Relaxed structures: P213 PtAl(111) on F-43m BAs(111)B

1 cell of PtAl(111) on 4 of BAs(111)B, with [01-1] along [10-1]; the film is strained by −1.8% and −1.8% in the plane and +1.9% along its normal. The learned potential PET-MAD placed the film on the substrate, for up to three pairs of terminations. DFT then relaxed up to 6 Å on each side of the interface, with the rest of the substrate held and the rest of the film rigid, and the same atoms of each slab alone.

The interface (20 Al, 32 As, 32 B and 20 Pt atoms), relaxed in r2SCAN+rVV10:
104
Lattice="6.7606 0 0 -3.3803 5.8548 0 0 0 48" pbc="T T F"
B 1.694 1.057 6.561
B 0.07 3.866 6.56
B 3.316 3.871 6.563
As -0.113 1.885 6.704
As 3.495 1.893 6.701
As 1.692 5.016 6.702
As -1.687 4.883 6.763
B -0.004 1.949 8.851
B 3.39 1.949 8.852
B -1.687 4.881 8.908
B 1.693 4.89 8.851
As 1.693 2.931 9.543
As -0.001 0.005 9.557
As 3.387 0.005 9.557
As -1.688 2.926 9.557
B 0 0 11.614
B 3.38 0 11.614
B -1.69 2.927 11.614
B 1.69 2.927 11.614
As 1.69 0.976 12.304
As 5.07 0.976 12.304
As 0 3.903 12.304
As 3.38 3.903 12.304
B 1.69 0.976 14.374
B 5.07 0.976 14.374
B 0 3.903 14.374
B 3.38 3.903 14.374
As 0 1.952 15.064
As 3.38 1.952 15.064
As -1.69 4.879 15.064
As 1.69 4.879 15.064
B 0 1.952 17.134
B 3.38 1.952 17.134
B -1.69 4.879 17.134
B 1.69 4.879 17.134
As 0 0 17.825
As 3.38 0 17.825
As -1.69 2.927 17.825
As 1.69 2.927 17.825
B 0 0 19.895
B 3.38 0 19.895
B -1.69 2.927 19.895
B 1.69 2.927 19.895
As 1.69 0.976 20.584
As 5.07 0.976 20.584
As 0 3.903 20.584
As 3.38 3.903 20.584
B 5.082 0.973 22.643
B 3.394 3.904 22.644
B 1.689 0.984 22.65
B 0 3.91 22.674
As 3.395 1.946 23.314
As 1.712 4.881 23.329
As -0.005 1.95 23.363
As -1.699 4.901 23.358
B 3.424 1.942 25.367
B -1.699 4.905 25.447
B 1.725 4.885 25.384
B -0.012 1.944 25.462
As 1.717 2.915 26.018
As -1.684 2.961 26.105
As 0.028 5.844 26.06
As 6.737 0.015 26.254
B 1.845 2.885 28.033
Pt 4.013 3.389 28.333
Al 0.674 5.527 28.41
Pt 6.469 0.274 28.853
Pt 0.127 3.165 29.222
Pt 2.369 1.341 29.358
Al 4.786 1.864 30.086
Al -1.698 4.877 30.062
Al 2.397 3.874 30.156
Pt 0.664 5.508 31.062
Al 0.653 1.551 31.203
Pt -1.051 3.294 32.042
Pt 3.001 2.216 32.13
Pt 3.407 5.117 32.097
Al 5.092 0.981 33.005
Al 1.285 3.902 32.995
Al -1.028 5.724 32.994
Pt 0.658 1.579 33.88
Al 4.039 3.53 34.079
Pt 3.386 1.198 34.959
Pt -0.378 4.131 34.963
Pt 2.348 5.26 34.961
Al -1.038 1.806 35.861
Al 1.705 2.933 35.861
Al -2.072 5.852 35.862
Pt 4.039 3.531 36.734
Al 0.659 5.479 36.939
Pt 6.397 0.247 37.823
Pt 2.322 1.36 37.821
Pt 0.015 3.128 37.821
Al 4.673 1.97 38.712
Al 2.369 3.76 38.712
Al -1.688 4.861 38.712
Pt 0.659 5.483 39.506
Al 0.659 1.579 39.891
Pt 3.035 2.157 40.758
Pt -1.027 3.348 40.758
Pt 3.349 5.086 40.758
Al 5.187 1.027 41.445
Al -1.128 5.783 41.444
Al 1.295 3.79 41.451

The strained slab of P213 PtAl(111) alone (20 Al and 20 Pt atoms), relaxed in r2SCAN+rVV10:
40
Lattice="6.7606 0 0 -3.3803 5.8548 0 0 0 26.88" pbc="T T F"
Pt 4.067 3.542 6.89
Al 0.685 5.493 6.999
Pt 6.377 0.278 7.744
Pt 2.352 1.321 7.744
Pt 0.082 3.173 7.757
Al 4.713 1.943 8.607
Al 2.362 3.776 8.607
Al -1.642 4.902 8.61
Pt 0.68 5.486 9.613
Al 0.681 1.587 9.718
Pt 3.02 2.212 10.599
Pt -1.03 3.301 10.596
Pt 3.433 5.103 10.6
Al 5.12 0.983 11.524
Al 1.322 3.901 11.53
Al -1.013 5.727 11.531
Pt 0.684 1.586 12.399
Al 4.065 3.537 12.598
Pt 3.412 1.205 13.479
Pt -0.352 4.138 13.482
Pt 2.374 5.268 13.48
Al 1.334 0.004 14.381
Al -1.012 1.813 14.38
Al 1.731 2.94 14.38
Pt 4.065 3.538 15.253
Al 0.685 5.486 15.459
Pt 6.423 0.255 16.343
Pt 2.348 1.367 16.34
Pt 0.041 3.135 16.34
Al 4.699 1.977 17.232
Al 2.395 3.767 17.232
Al -1.662 4.868 17.231
Pt 0.685 5.49 18.025
Al 0.685 1.586 18.411
Pt 3.061 2.164 19.278
Pt -1.001 3.355 19.278
Pt 3.375 5.093 19.277
Al 5.213 1.034 19.965
Al 1.321 3.797 19.97
Al -1.102 5.79 19.964

The interface (20 Al, 32 As, 32 B and 20 Pt atoms), relaxed in r2SCAN+rVV10:
104
Lattice="6.7606 0 0 -3.3803 5.8548 0 0 0 50.4" pbc="T T F"
As -1.663 2.957 7.223
B -0.207 2.083 8.723
B 3.592 2.073 8.711
B -1.673 4.651 8.775
B 1.708 4.896 9.006
As 0.042 0.033 9.235
As 3.377 0.029 9.234
As 1.701 2.927 9.235
As 5.051 2.939 9.868
B 0.003 0.014 11.439
B 3.379 0.015 11.438
B 1.688 2.916 11.457
B 5.073 2.915 11.787
As 5.07 0.942 12.218
As 1.693 0.97 12.157
As 0.022 3.932 12.215
As 3.355 3.919 12.21
B 1.69 0.976 14.272
B 5.07 0.976 14.272
B 0 3.903 14.272
B 3.38 3.903 14.272
As 0 1.952 14.962
As 3.38 1.952 14.962
As -1.69 4.879 14.962
As 1.69 4.879 14.962
B 0 1.952 17.032
B 3.38 1.952 17.032
B -1.69 4.879 17.032
B 1.69 4.879 17.032
As 0 0 17.722
As 3.38 0 17.722
As -1.69 2.927 17.722
As 1.69 2.927 17.722
B 0 0 19.792
B 3.38 0 19.792
B -1.69 2.927 19.792
B 1.69 2.927 19.792
As 1.69 0.976 20.482
As 5.07 0.976 20.482
As 0 3.903 20.482
As 3.38 3.903 20.482
B 1.69 0.976 22.552
B 5.07 0.976 22.552
B 0 3.903 22.552
B 3.38 3.903 22.552
As 0 1.952 23.242
As 3.38 1.952 23.242
As -1.69 4.879 23.242
As 1.69 4.879 23.242
B -0.019 1.954 25.295
B -1.68 4.891 25.296
B 1.695 4.861 25.295
B 3.379 1.95 25.351
As 1.647 2.919 26.007
As -1.678 2.965 26.009
As 0.026 5.822 26.009
As 3.379 5.854 25.973
B 3.379 5.852 28.042
B -1.584 3.041 28.08
B 1.534 2.962 28.078
B 0.047 5.696 28.082
As 1.77 0.947 28.674
As 5.053 1.057 28.677
As 3.312 3.845 28.677
Pt -0.002 3.897 29.233
Al 0.004 0.002 30.425
Pt 2.332 0.593 31.083
Pt 5.093 1.728 31.081
Pt 2.725 3.55 31.088
Al 0.633 2.352 31.892
Al -1.66 4.14 31.893
Al 1.034 5.23 31.891
Pt 0.003 0.001 32.961
Al 3.386 1.955 33.044
Pt -1.031 2.572 33.885
Pt 1.676 3.679 33.89
Pt -0.632 5.469 33.886
Al 5.065 0.242 34.834
Al 1.06 1.357 34.833
Al 4.03 4.265 34.834
Pt 3.384 1.955 35.698
Al 0.004 3.906 35.897
Pt -0.649 1.574 36.778
Pt 2.347 4.507 36.782
Pt -1.688 5.636 36.779
Al 4.034 0.372 37.681
Al 1.687 2.182 37.68
Al 4.43 3.309 37.679
Pt 0.004 3.907 38.552
Al 0.004 0 38.758
Pt 2.362 0.623 39.642
Pt 5.048 1.735 39.639
Pt 2.741 3.503 39.639
Al 0.638 2.345 40.531
Al -1.666 4.136 40.531
Al 1.037 5.236 40.53
Pt 0.005 0.004 41.324
Al 3.384 1.955 41.71
Pt -1 2.533 42.577
Pt 1.698 3.724 42.577
Pt -0.686 5.462 42.576
Al 4.978 0.303 43.263
Al 1.151 1.402 43.264
Al 4.02 4.165 43.269

The slab of F-43m BAs(111)B alone (32 As and 32 B atoms), relaxed in r2SCAN+rVV10:
64
Lattice="6.7606 0 0 -3.3803 5.8548 0 0 0 35.84" pbc="T T F"
As -1.663 2.957 6.994
B -0.207 2.083 8.493
B 3.592 2.073 8.482
B -1.673 4.651 8.545
B 1.708 4.896 8.777
As 0.042 0.033 9.005
As 3.377 0.029 9.005
As 1.701 2.927 9.006
As 5.051 2.939 9.639
B 0.003 0.014 11.21
B 3.379 0.015 11.209
B 1.688 2.916 11.227
B 5.073 2.915 11.558
As 1.693 0.97 11.928
As 5.07 0.942 11.989
As 0.022 3.932 11.986
As 3.355 3.919 11.981
B 1.69 0.976 14.043
B 5.07 0.976 14.043
B 0 3.903 14.043
B 3.38 3.903 14.043
As 0 1.952 14.733
As 3.38 1.952 14.733
As -1.69 4.879 14.733
As 1.69 4.879 14.733
B 0 1.952 16.803
B 3.38 1.952 16.803
B -1.69 4.879 16.803
B 1.69 4.879 16.803
As 0 0 17.493
As 3.38 0 17.493
As -1.69 2.927 17.493
As 1.69 2.927 17.493
B 0 0 19.563
B 3.38 0 19.563
B -1.69 2.927 19.563
B 1.69 2.927 19.563
As 1.69 0.976 20.253
As 5.07 0.976 20.253
As 0 3.903 20.253
As 3.38 3.903 20.253
B 1.69 0.976 22.323
B 5.07 0.976 22.323
B 0 3.903 22.323
B 3.38 3.903 22.323
As 0 1.952 23.013
As 3.38 1.952 23.013
As -1.69 4.879 23.013
As 1.69 4.879 23.013
B 3.378 1.952 24.961
B -0.001 1.937 25.136
B -1.703 4.886 25.134
B 1.701 4.886 25.135
As 3.381 0.054 25.773
As 1.737 2.901 25.774
As 5.023 2.9 25.773
As -3.379 5.853 25.867
B 3.374 0.932 27.649
B 4.258 2.464 27.648
B 2.488 2.464 27.654
B -3.368 5.849 27.931
As 1.661 0.964 28.937
As 5.094 0.96 28.934
As 3.375 3.933 28.932

The interface (20 Al, 32 As, 32 B and 20 Pt atoms), relaxed in r2SCAN+rVV10:
104
Lattice="6.7606 0 0 -3.3803 5.8548 0 0 0 48" pbc="T T F"
B 1.694 1.057 6.526
B 0.07 3.866 6.525
B 3.316 3.871 6.527
As -0.113 1.885 6.668
As 3.495 1.893 6.666
As -1.687 4.883 6.727
As 1.692 5.016 6.667
B -0.004 1.949 8.816
B 3.39 1.949 8.816
B 1.693 4.89 8.815
B -1.687 4.881 8.873
As -0.001 0.005 9.522
As 3.387 0.005 9.521
As -1.688 2.926 9.522
As 1.693 2.931 9.508
B 0 0 11.579
B 3.38 0 11.579
B -1.69 2.927 11.579
B 1.69 2.927 11.579
As 1.69 0.976 12.269
As 5.07 0.976 12.269
As 0 3.903 12.269
As 3.38 3.903 12.269
B 1.69 0.976 14.339
B 5.07 0.976 14.339
B 0 3.903 14.339
B 3.38 3.903 14.339
As 0 1.952 15.029
As 3.38 1.952 15.029
As -1.69 4.879 15.029
As 1.69 4.879 15.029
B 0 1.952 17.099
B 3.38 1.952 17.099
B -1.69 4.879 17.099
B 1.69 4.879 17.099
As 0 0 17.789
As 3.38 0 17.789
As -1.69 2.927 17.789
As 1.69 2.927 17.789
B 0 0 19.859
B 3.38 0 19.859
B -1.69 2.927 19.859
B 1.69 2.927 19.859
As 1.69 0.976 20.549
As 5.07 0.976 20.549
As 0 3.903 20.549
As 3.38 3.903 20.549
B 1.676 0.973 22.618
B 5.069 0.974 22.608
B 0.004 3.914 22.618
B 3.387 3.892 22.619
As 3.372 1.931 23.297
As -0.015 1.965 23.296
As -1.691 4.878 23.321
As 1.709 4.881 23.298
B 3.349 1.919 25.358
B -0.014 1.99 25.356
B -1.691 4.877 25.411
B 1.73 4.865 25.36
As 1.687 2.924 26.049
As -0.012 0.075 26.1
As 5.007 2.878 26.1
As 0.072 5.824 26.102
B 1.679 2.914 28.047
Al -1.69 4.876 27.963
Pt 0.017 0.717 28.553
Pt 4.436 2.578 28.554
Pt 0.611 5.49 28.558
Al 2.342 1.361 29.479
Al 0.004 3.144 29.47
Al 2.712 4.272 29.467
Al 5.068 0.979 30.548
Pt -1.695 4.876 30.488
Pt 0.646 1.587 31.435
Pt 3.364 2.702 31.437
Pt 1.04 4.499 31.433
Al 2.738 0.382 32.378
Al -1.049 3.285 32.38
Al 3.359 5.116 32.379
Pt 5.061 0.976 33.222
Al 1.682 2.93 33.441
Pt 1.03 0.598 34.322
Pt 4.026 3.531 34.325
Pt -0.009 4.66 34.323
Al 3.365 1.206 35.223
Al -0.652 2.333 35.223
Al 2.332 5.252 35.224
Pt 1.682 2.931 36.106
Al -1.698 4.882 36.305
Pt -0.023 0.75 37.176
Pt 4.422 2.544 37.177
Pt 0.644 5.497 37.178
Al 2.312 1.364 38.078
Al 0.008 3.167 38.078
Al 2.722 4.261 38.078
Pt -1.699 4.883 38.942
Al 5.062 0.977 39.115
Pt 0.732 1.564 40.073
Pt 3.341 2.792 40.072
Pt 0.972 4.436 40.072
Al 2.776 0.424 40.91
Al -1.038 3.238 40.911
Al 3.305 5.137 40.905
Pt 5.063 0.978 41.524

The strained slab of P213 PtAl(111) alone (20 Al and 20 Pt atoms), relaxed in r2SCAN+rVV10:
40
Lattice="6.7606 0 0 -3.3803 5.8548 0 0 0 26.88" pbc="T T F"
Al -1.701 4.873 6.645
Pt -0.049 0.723 7.389
Pt 4.444 2.527 7.393
Pt 0.638 5.511 7.397
Al 2.286 1.353 8.104
Al 0.021 3.174 8.1
Al 2.727 4.227 8.104
Pt -1.706 4.865 9.218
Al 5.056 0.971 9.339
Pt 0.638 1.603 10.171
Pt 3.333 2.683 10.169
Pt 1.052 4.478 10.174
Al 2.73 0.368 11.098
Al -1.061 3.281 11.104
Al 3.36 5.107 11.104
Pt 5.056 0.966 11.974
Al 1.679 2.92 12.169
Pt 1.026 0.588 13.05
Pt 4.022 3.521 13.054
Pt -0.013 4.65 13.052
Al 3.362 1.196 13.952
Al -0.655 2.323 13.951
Al 2.329 5.242 13.953
Pt 1.679 2.92 14.834
Al -1.701 4.872 15.033
Pt -0.027 0.74 15.904
Pt 4.418 2.534 15.905
Pt 0.641 5.487 15.907
Al 2.308 1.354 16.807
Al 0.004 3.157 16.806
Al 2.719 4.251 16.807
Pt -1.702 4.873 17.671
Al 5.059 0.967 17.844
Pt 0.729 1.554 18.802
Pt 3.338 2.782 18.801
Pt 0.968 4.426 18.8
Al 2.773 0.414 19.639
Al -1.041 3.228 19.64
Al 3.302 5.127 19.634
Pt 5.06 0.968 20.253
